Relaxed structures: P-6m2 WN(0001) on P2/c GdTaO4(001)

4 cells of WN(0001) on 1 of GdTaO4(001), with [10-10] along [100]; the film is strained by +4.3% and −4.0% in the plane and −0.1% along its normal. The learned potential PET-MAD placed the film on the substrate, for up to three pairs of terminations. DFT then relaxed up to 6 Å on each side of the interface, with the rest of the substrate held and the rest of the film rigid, and the same atoms of each slab alone.

The interface (7 Gd, 16 N, 28 O, 7 Ta and 16 W atoms), relaxed in r2SCAN+rVV10:
74
Lattice="5.141 0 0 0 5.4617 0 0 0 43.2" pbc="T T F"
O 0.25 2.74 7.001
O 3.376 5.14 7.184
Ta 4.482 3.945 8.048
Gd 1.882 1.294 8.101
O 0.667 5.08 8.798
O 3.162 2.975 9.138
O 0.49 2.45 9.604
O 3.096 0.409 9.868
Ta 4.282 1.624 10.693
Gd 1.693 4.163 10.683
O 0.291 0.396 11.491
O 2.929 2.407 11.907
O 0.17 3.023 12.111
O 2.782 5.005 12.533
Gd 1.393 1.283 13.316
Ta 3.963 3.785 13.316
O 0.004 5.005 14.098
O 2.629 3.068 14.594
O 4.988 2.394 14.683
O 2.472 0.457 15.178
Ta 3.654 1.676 15.961
Gd 1.083 4.179 15.961
O 4.835 0.457 16.743
O 2.32 2.394 17.238
O 4.678 3.068 17.328
O 2.163 5.005 17.823
Gd 0.774 1.283 18.605
Ta 3.344 3.785 18.605
O 4.526 5.005 19.388
O 2.011 3.072 19.874
O 4.368 2.402 19.995
O 1.82 0.483 20.503
Ta 3.037 1.689 21.267
Gd 0.441 4.157 21.259
O 4.195 0.401 21.963
O 1.668 2.482 22.506
O 4.064 2.904 22.724
O 1.565 5.042 23.095
Gd 0.193 1.246 23.773
Ta 2.619 3.772 23.942
O 4.074 4.94 24.42
O 2.472 1.831 25.135
W 1.605 3.357 26.416
W 4.224 4.72 26.357
W 1.569 0.605 26.612
W 4.05 1.988 26.606
N 5.005 0.583 27.913
N 2.435 2.006 28.049
N 5.045 3.383 27.954
N 2.459 4.681 27.959
W 4.118 4.704 29.342
W 1.62 0.603 29.395
W 4.152 1.996 29.379
W 1.585 3.368 29.373
N 5.029 0.629 30.824
N 2.459 1.987 30.839
N 5.014 3.357 30.827
N 2.453 4.73 30.843
W 1.562 0.63 32.255
W 4.133 1.996 32.255
W 1.562 3.361 32.255
W 4.133 4.727 32.255
N 5.041 0.63 33.612
N 2.471 1.995 33.612
N 5.041 3.361 33.612
N 2.471 4.726 33.612
W 1.709 0.63 35.161
W 4.28 1.995 35.161
W 1.709 3.361 35.161
W 4.28 4.726 35.161
N 0.07 0.631 36.274
N 2.64 1.996 36.274
N 0.07 3.362 36.274
N 2.64 4.727 36.274

The strained slab of P-6m2 WN(0001) alone (16 N and 16 W atoms), relaxed in r2SCAN+rVV10:
32
Lattice="5.141 0 0 0 5.4617 0 0 0 23.04" pbc="T T F"
W 1.409 0.583 6.649
W 3.979 1.948 6.649
W 1.409 3.314 6.649
W 3.979 4.679 6.649
N 4.957 0.583 8.062
N 2.386 1.948 8.061
N 4.957 3.314 8.062
N 2.386 4.679 8.062
W 1.498 0.583 9.459
W 4.068 1.948 9.459
W 1.498 3.314 9.459
W 4.068 4.679 9.459
N 4.9 0.583 10.92
N 2.33 1.948 10.92
N 4.9 3.314 10.921
N 2.33 4.679 10.92
W 1.431 0.583 12.343
W 4.002 1.948 12.343
W 1.431 3.314 12.343
W 4.002 4.679 12.343
N 4.91 0.582 13.7
N 2.34 1.948 13.7
N 4.91 3.313 13.7
N 2.34 4.679 13.7
W 1.578 0.582 15.249
W 4.149 1.948 15.249
W 1.578 3.313 15.249
W 4.149 4.679 15.249
N 5.079 0.583 16.362
N 2.509 1.949 16.362
N 5.079 3.314 16.362
N 2.509 4.68 16.362
